Relaxed structures from a DFT study of these cases:
- perovskite SrTiO3 with 3 Hf for Ti in 8 formula units; one quasi-random cell, stress-free
- perovskite SrHfO3; stress-free

They can include metastable forms, forms that only their symmetry keeps from distorting, and reference structures, such as a clean host or a free molecule. Many lattices were held, and may come from another functional. Learned potentials proposed many of the starting structures, and made any amorphous part.

A crystal, started in the perovskite structure (3 Hf, 24 O, 8 Sr and 5 Ti atoms), relaxed in PBEsol with the lattice free:
40
Lattice="7.9215 0.0017 0.008 0.0017 7.9239 -0.0055 0.008 -0.0055 7.9451" pbc="T T T"
O 3.957 2.391 1.737
O 5.524 7.892 1.688
O 0.054 6.289 1.834
Hf 1.968 1.969 1.947
Hf 5.934 1.96 1.949
O 1.59 3.997 1.896
Hf 5.913 5.919 1.937
O 3.888 5.535 1.998
Ti 1.952 5.941 2.016
O 2.366 7.833 1.955
O 0.003 1.495 2.114
O 6.372 3.937 2.142
O 1.908 5.881 3.912
O 5.756 1.721 4
O 2.22 1.986 3.99
Sr 0.021 4.026 4.041
Sr 3.904 3.966 3.999
O 6.009 6.097 3.989
Sr 3.904 7.876 4.018
Sr 7.893 7.881 4.067
O 0.04 2.004 5.699
O 5.875 3.905 5.713
O 3.965 5.969 5.838
O 1.928 7.873 5.849
Ti 1.89 2.022 5.901
Ti 5.847 2.044 5.925
O 2.043 3.927 5.929
Ti 5.871 5.999 5.929
O 0.019 5.842 5.955
Ti 1.914 5.979 5.975
O 3.989 1.896 6.112
O 6.01 7.852 6.103
O 1.812 1.88 7.822
O 6.207 2.111 7.822
Sr 3.874 4.015 7.8
O 5.889 5.659 7.821
O 2.054 5.943 7.843
Sr 3.853 7.905 7.805
Sr 7.892 0.028 7.865
Sr 7.914 4.025 7.856

A crystal, started in the perovskite structure (3 Hf, 24 O, 8 Sr and 5 Ti atoms), relaxed in r2SCAN+rVV10 with the lattice free:
40
Lattice="7.9236 0.0016 0.0078 0.0016 7.9256 -0.0062 0.0078 -0.0062 7.9669" pbc="T T T"
O 5.513 7.897 1.744
O 3.954 2.394 1.778
Hf 1.968 1.968 1.948
O 1.59 4.001 1.905
Hf 5.919 5.922 1.942
O 0.051 6.294 1.86
Hf 5.934 1.961 1.952
O 3.887 5.543 1.986
Ti 1.956 5.937 2.018
O 2.355 7.839 1.952
O 7.923 1.511 2.104
O 6.366 3.941 2.12
O 1.922 5.89 3.92
O 5.781 1.76 4.012
O 2.176 1.984 3.999
Sr 0.02 4.009 4.043
Sr 3.912 3.965 4.008
O 5.992 6.071 4
Sr 3.914 7.88 4.023
Sr 7.907 7.882 4.066
O 0.036 2.004 5.751
O 5.879 3.909 5.764
Ti 1.899 2.011 5.919
Ti 5.856 2.034 5.938
O 2.041 3.929 5.939
O 3.964 5.969 5.867
Ti 5.883 5.993 5.94
O 1.928 7.876 5.875
O 0.017 5.848 5.957
Ti 1.924 5.97 5.988
O 3.985 1.894 6.097
O 6.009 7.858 6.09
O 1.836 1.897 7.845
O 6.162 2.089 7.847
Sr 3.886 4.002 7.821
O 5.899 5.707 7.845
Sr 3.872 7.896 7.827
Sr 7.907 0.012 7.877
Sr 7.915 4.011 7.864
O 2.034 5.941 7.861

A crystal, started in the perovskite structure (3 Hf, 24 O, 8 Sr and 5 Ti atoms), relaxed in LDA with the lattice free:
40
Lattice="7.8327 0.0071 0.012 0.0071 7.8362 -0.0091 0.012 -0.0091 7.8874" pbc="T T T"
O 3.912 2.412 1.737
O 5.424 7.811 1.687
O 0.056 6.251 1.824
Hf 1.949 1.946 1.931
Hf 5.869 1.942 1.935
O 1.544 3.96 1.893
Hf 5.855 5.858 1.924
O 2.37 7.749 1.932
O 3.844 5.452 1.984
Ti 1.939 5.871 1.982
O 7.836 1.454 2.109
O 6.337 3.899 2.129
O 1.89 5.829 3.891
O 5.685 1.714 3.975
O 2.191 1.965 3.963
Sr 3.875 3.912 3.97
Sr 0.037 3.97 4.016
O 5.937 6.037 3.963
Sr 3.873 7.779 3.982
Sr 7.823 7.787 4.04
O 0.03 1.987 5.66
O 5.806 3.876 5.68
O 3.916 5.913 5.8
O 1.904 7.797 5.815
Ti 1.889 1.975 5.86
Ti 5.803 2.003 5.882
O 2.026 3.893 5.881
O 7.845 5.782 5.922
Ti 1.92 5.89 5.915
Ti 5.836 5.917 5.883
O 3.934 1.873 6.068
O 5.952 7.782 6.056
Sr 3.851 3.962 7.728
Sr 3.825 7.8 7.731
Sr 7.82 0.021 7.801
O 1.789 1.875 7.768
O 6.135 2.093 7.769
Sr 7.84 3.975 7.792
O 5.824 5.607 7.766
O 2.03 5.872 7.794
